Relaxed structures from a DFT study of cyclo[C(O)CHCHCHCHCHCHCH] adsorbed on Cu(111)

They can include metastable forms and reference structures, such as a clean host or a free molecule. Learned potentials proposed many of the starting structures, and made any amorphous part.

A slab (C8Cu64H7O), relaxed in rev-vdW-DF2 with the first 32 atoms held:
80
Lattice="10.2041 0 0 -5.102 8.837 0 0 0 22.5" pbc="T T F"
Cu 1.276 0.736 6
Cu 3.826 0.736 6
Cu 6.378 0.736 6
Cu 8.929 0.736 6
Cu 0 2.946 6
Cu 2.551 2.946 6
Cu 5.102 2.946 6
Cu 7.653 2.946 6
Cu -1.276 5.155 6
Cu 1.275 5.155 6
Cu 3.826 5.155 6
Cu 6.378 5.155 6
Cu -2.551 7.364 6
Cu 0 7.364 6
Cu 2.551 7.364 6
Cu 5.102 7.364 6
Cu 0 0 8.083
Cu 2.551 0 8.083
Cu 5.102 0 8.083
Cu 7.653 0 8.083
Cu -1.276 2.209 8.083
Cu 1.275 2.209 8.083
Cu 3.826 2.209 8.083
Cu 6.378 2.209 8.083
Cu -2.551 4.418 8.083
Cu 0 4.418 8.083
Cu 2.551 4.418 8.083
Cu 5.102 4.418 8.083
Cu -3.827 6.628 8.083
Cu -1.276 6.628 8.083
Cu 1.276 6.628 8.083
Cu 3.826 6.628 8.083
Cu -1.298 3.695 10.119
Cu 6.345 3.694 10.129
Cu -2.57 5.929 10.148
Cu -0.02 5.911 10.133
Cu 2.514 5.899 10.133
Cu 5.067 5.896 10.119
Cu -1.318 8.115 10.141
Cu 3.792 8.117 10.126
Cu -0.014 1.478 10.157
Cu 2.524 1.491 10.201
Cu 5.087 1.509 10.21
Cu 7.602 1.481 10.161
Cu 1.279 3.678 10.174
Cu 3.799 3.669 10.199
Cu -3.849 8.12 10.154
Cu 1.233 8.15 10.177
Cu 6.346 5.209 12.123
Cu 1.15 0.719 12.241
Cu 3.845 0.728 12.153
Cu 8.881 0.741 12.179
Cu -0.052 2.967 12.188
Cu 7.656 2.989 12.159
Cu -1.308 5.164 12.182
Cu 1.221 5.171 12.199
Cu 3.761 5.199 12.176
Cu -2.646 7.333 12.248
Cu -0.046 7.345 12.18
Cu 2.502 7.367 12.191
Cu 4.992 7.351 12.155
Cu 5.123 3.053 12.286
Cu 6.394 0.752 12.381
Cu 2.51 2.954 12.37
O -3.119 8.561 13.911
C 3.021 0.55 14.175
H -0.955 7.654 14.325
C -0.806 8.743 14.25
C 2.61 1.92 14.431
C 5.895 2.885 14.406
C 4.649 3.555 14.442
C 5.646 0.297 14.548
H 6.733 3.584 14.513
C 6.322 1.519 14.557
C 3.281 3.143 14.567
H 4.766 4.636 14.574
H 1.545 1.953 14.684
H 7.375 1.441 14.848
H 1.166 8.284 14.846
H 2.627 3.962 14.885

A slab (C8Cu64H7O), relaxed in rev-vdW-DF2 with the first 32 atoms held:
80
Lattice="10.2041 0 0 -5.102 8.837 0 0 0 22.5" pbc="T T F"
Cu 1.276 0.736 6
Cu 3.826 0.736 6
Cu 6.378 0.736 6
Cu 8.929 0.736 6
Cu 0 2.946 6
Cu 2.551 2.946 6
Cu 5.102 2.946 6
Cu 7.653 2.946 6
Cu -1.276 5.155 6
Cu 1.275 5.155 6
Cu 3.826 5.155 6
Cu 6.378 5.155 6
Cu -2.551 7.364 6
Cu 0 7.364 6
Cu 2.551 7.364 6
Cu 5.102 7.364 6
Cu 0 0 8.083
Cu 2.551 0 8.083
Cu 5.102 0 8.083
Cu 7.653 0 8.083
Cu -1.276 2.209 8.083
Cu 1.275 2.209 8.083
Cu 3.826 2.209 8.083
Cu 6.378 2.209 8.083
Cu -2.551 4.418 8.083
Cu 0 4.418 8.083
Cu 2.551 4.418 8.083
Cu 5.102 4.418 8.083
Cu -3.827 6.628 8.083
Cu -1.276 6.628 8.083
Cu 1.276 6.628 8.083
Cu 3.826 6.628 8.083
Cu -0.021 1.487 10.133
Cu 7.621 1.494 10.127
Cu -1.3 3.699 10.123
Cu -0.031 5.903 10.117
Cu 2.542 5.894 10.146
Cu -3.847 8.119 10.132
Cu 1.237 8.112 10.122
Cu 3.803 8.109 10.13
Cu 2.546 1.506 10.21
Cu 5.054 1.481 10.165
Cu 1.277 3.681 10.158
Cu 3.806 3.703 10.25
Cu 6.337 3.706 10.165
Cu -2.601 5.895 10.155
Cu 5.073 5.889 10.19
Cu -1.312 8.132 10.151
Cu 6.381 0.719 12.156
Cu 1.209 0.762 12.186
Cu 8.899 0.765 12.201
Cu 5.145 2.899 12.22
Cu -0.053 2.96 12.177
Cu 7.67 2.964 12.168
Cu -1.304 5.178 12.18
Cu 1.201 5.197 12.16
Cu -2.607 7.365 12.17
Cu -0.036 7.359 12.178
Cu 2.5 7.431 12.155
Cu 5.073 7.443 12.18
Cu 3.767 0.654 12.294
Cu 2.48 3.001 12.322
Cu 6.357 5.181 12.309
Cu 3.764 5.283 12.288
O 3.832 0.652 14.335
C 5.405 2.364 14.316
H 6.032 1.468 14.426
C 4.016 1.945 14.364
C 3.275 5.335 14.447
C 2.801 2.741 14.467
C 6.152 3.563 14.488
C 2.525 4.117 14.525
C 5.873 4.946 14.515
C 4.649 5.677 14.46
H 2.635 6.212 14.592
H 4.804 6.755 14.596
H 1.954 2.098 14.726
H 7.217 3.35 14.655
H 1.466 4.317 14.733
H 6.734 5.565 14.789

A slab (C8Cu64H7O), relaxed in rev-vdW-DF2 with the first 32 atoms held:
80
Lattice="10.2041 0 0 -5.102 8.837 0 0 0 22.5" pbc="T T F"
Cu 1.276 0.736 6
Cu 3.826 0.736 6
Cu 6.378 0.736 6
Cu 8.929 0.736 6
Cu 0 2.946 6
Cu 2.551 2.946 6
Cu 5.102 2.946 6
Cu 7.653 2.946 6
Cu -1.276 5.155 6
Cu 1.275 5.155 6
Cu 3.826 5.155 6
Cu 6.378 5.155 6
Cu -2.551 7.364 6
Cu 0 7.364 6
Cu 2.551 7.364 6
Cu 5.102 7.364 6
Cu 0 0 8.083
Cu 2.551 0 8.083
Cu 5.102 0 8.083
Cu 7.653 0 8.083
Cu -1.276 2.209 8.083
Cu 1.275 2.209 8.083
Cu 3.826 2.209 8.083
Cu 6.378 2.209 8.083
Cu -2.551 4.418 8.083
Cu 0 4.418 8.083
Cu 2.551 4.418 8.083
Cu 5.102 4.418 8.083
Cu -3.827 6.628 8.083
Cu -1.276 6.628 8.083
Cu 1.276 6.628 8.083
Cu 3.826 6.628 8.083
Cu 5.084 1.497 10.131
Cu -1.291 3.705 10.14
Cu 6.353 3.686 10.129
Cu -2.562 5.883 10.146
Cu 5.07 5.902 10.121
Cu -3.851 8.12 10.128
Cu -1.301 8.126 10.117
Cu 1.26 8.118 10.126
Cu -0.019 1.465 10.211
Cu 2.5 1.505 10.195
Cu 7.664 1.477 10.179
Cu 1.253 3.695 10.202
Cu 3.772 3.679 10.17
Cu -0.025 5.898 10.154
Cu 2.513 5.901 10.154
Cu 3.808 8.14 10.159
Cu -2.559 7.356 12.122
Cu 3.823 0.77 12.173
Cu 6.335 0.775 12.193
Cu -0.083 2.938 12.156
Cu 5.072 2.983 12.197
Cu 7.588 2.988 12.176
Cu 3.798 5.185 12.184
Cu 6.331 5.176 12.184
Cu 1.257 5.277 12.24
Cu 5.065 7.34 12.158
Cu 2.518 7.406 12.174
Cu -0.021 7.465 12.155
Cu 1.292 0.659 12.282
Cu -1.322 5.246 12.254
Cu 8.865 0.721 12.389
Cu 2.519 2.978 12.375
O -0.023 5.037 13.906
C 0.181 3.731 14.188
C -1.007 2.94 14.257
H -1.881 3.607 14.317
C 0.784 0.084 14.403
C 1.982 0.839 14.431
C 1.573 3.417 14.459
H -4.122 7.847 14.506
H 2.865 0.201 14.558
C 9.592 0.385 14.575
C 8.865 1.577 14.568
C 2.305 2.23 14.571
H 2.125 4.326 14.718
H 7.819 1.46 14.869
H 3.341 2.386 14.886
H 3.905 8.345 14.868

A slab (C8Cu64H7O), relaxed in rev-vdW-DF2 with the first 32 atoms held:
80
Lattice="10.2041 0 0 -5.102 8.837 0 0 0 22.5" pbc="T T F"
Cu 1.276 0.736 6
Cu 3.826 0.736 6
Cu 6.378 0.736 6
Cu 8.929 0.736 6
Cu 0 2.946 6
Cu 2.551 2.946 6
Cu 5.102 2.946 6
Cu 7.653 2.946 6
Cu -1.276 5.155 6
Cu 1.275 5.155 6
Cu 3.826 5.155 6
Cu 6.378 5.155 6
Cu -2.551 7.364 6
Cu 0 7.364 6
Cu 2.551 7.364 6
Cu 5.102 7.364 6
Cu 0 0 8.083
Cu 2.551 0 8.083
Cu 5.102 0 8.083
Cu 7.653 0 8.083
Cu -1.276 2.209 8.083
Cu 1.275 2.209 8.083
Cu 3.826 2.209 8.083
Cu 6.378 2.209 8.083
Cu -2.551 4.418 8.083
Cu 0 4.418 8.083
Cu 2.551 4.418 8.083
Cu 5.102 4.418 8.083
Cu -3.827 6.628 8.083
Cu -1.276 6.628 8.083
Cu 1.276 6.628 8.083
Cu 3.826 6.628 8.083
Cu 2.522 1.503 10.145
Cu 5.075 1.488 10.13
Cu 7.632 1.491 10.13
Cu 6.359 3.698 10.133
Cu -3.858 8.116 10.122
Cu -1.31 8.105 10.122
Cu 1.253 8.102 10.131
Cu 3.807 8.118 10.122
Cu -0.022 1.52 10.155
Cu -1.276 3.707 10.205
Cu 1.264 3.7 10.245
Cu 3.788 3.703 10.183
Cu -2.568 5.893 10.15
Cu -0.04 5.889 10.171
Cu 2.523 5.893 10.169
Cu 5.052 5.896 10.151
Cu 1.233 0.716 12.171
Cu 3.817 0.714 12.157
Cu 6.354 0.755 12.199
Cu 8.883 0.751 12.173
Cu 5.113 2.941 12.176
Cu 7.602 2.935 12.186
Cu 6.309 5.176 12.17
Cu 1.22 5.268 12.231
Cu -2.614 7.402 12.181
Cu -0.044 7.435 12.158
Cu 2.543 7.434 12.173
Cu 5.065 7.393 12.176
Cu -0.02 2.927 12.3
Cu 2.599 2.885 12.286
Cu -1.42 5.209 12.291
Cu 3.803 5.18 12.306
O -1.354 5.138 14.303
C 0.897 5.714 14.339
C 3.444 3.473 14.448
C -0.124 4.683 14.357
C 1.071 2.336 14.535
C 2.492 2.419 14.46
C -0.007 3.242 14.458
C 3.388 4.895 14.507
C 2.305 5.804 14.496
H 0.402 6.687 14.455
H 2.967 1.443 14.605
H 4.467 3.097 14.578
H 0.738 1.311 14.738
H -0.979 2.803 14.708
H 2.628 6.84 14.664
H 4.345 5.354 14.774

A slab (C8Cu64H7O), relaxed in rev-vdW-DF2 with the first 32 atoms held:
80
Lattice="10.2041 0 0 -5.102 8.837 0 0 0 22.5" pbc="T T F"
Cu 1.276 0.736 6
Cu 3.826 0.736 6
Cu 6.378 0.736 6
Cu 8.929 0.736 6
Cu 0 2.946 6
Cu 2.551 2.946 6
Cu 5.102 2.946 6
Cu 7.653 2.946 6
Cu -1.276 5.155 6
Cu 1.275 5.155 6
Cu 3.826 5.155 6
Cu 6.378 5.155 6
Cu -2.551 7.364 6
Cu 0 7.364 6
Cu 2.551 7.364 6
Cu 5.102 7.364 6
Cu 0 0 8.083
Cu 2.551 0 8.083
Cu 5.102 0 8.083
Cu 7.653 0 8.083
Cu -1.276 2.209 8.083
Cu 1.275 2.209 8.083
Cu 3.826 2.209 8.083
Cu 6.378 2.209 8.083
Cu -2.551 4.418 8.083
Cu 0 4.418 8.083
Cu 2.551 4.418 8.083
Cu 5.102 4.418 8.083
Cu -3.827 6.628 8.083
Cu -1.276 6.628 8.083
Cu 1.276 6.628 8.083
Cu 3.826 6.628 8.083
Cu -0.021 1.502 10.132
Cu 2.522 1.494 10.133
Cu 5.071 1.488 10.12
Cu 7.642 1.502 10.131
Cu 3.8 3.699 10.133
Cu -2.582 5.931 10.149
Cu 5.074 5.897 10.138
Cu 1.238 8.108 10.136
Cu 3.801 8.106 10.111
Cu -1.3 3.708 10.158
Cu 1.22 3.721 10.205
Cu 6.38 3.695 10.168
Cu -0.022 5.928 10.224
Cu 2.494 5.886 10.172
Cu -3.833 8.103 10.168
Cu -1.309 8.101 10.211
Cu 8.902 0.693 12.145
Cu 6.363 0.804 12.119
Cu 1.236 0.767 12.176
Cu 3.788 0.827 12.176
Cu -0.034 2.896 12.235
Cu 2.526 2.974 12.193
Cu 5.058 2.98 12.192
Cu -1.365 5.233 12.151
Cu 3.794 5.165 12.198
Cu 6.309 5.173 12.185
Cu 2.544 7.388 12.163
Cu 5.05 7.377 12.188
Cu 7.606 2.905 12.257
Cu 0.008 7.504 12.29
Cu 1.236 5.188 12.379
Cu -2.623 7.443 12.375
O -1.276 3.121 13.915
C -1.088 4.433 14.18
C -2.288 5.207 14.245
H 7.053 4.528 14.319
C 0.301 4.773 14.438
C 0.677 7.358 14.447
C -0.532 8.092 14.4
H 4.747 0.333 14.505
C -2.638 6.569 14.546
C 1.015 5.972 14.575
C -1.927 7.77 14.556
H 1.549 8.009 14.581
H 0.868 3.872 14.695
H -3.685 6.673 14.846
H -2.527 8.639 14.847
H 2.052 5.824 14.896
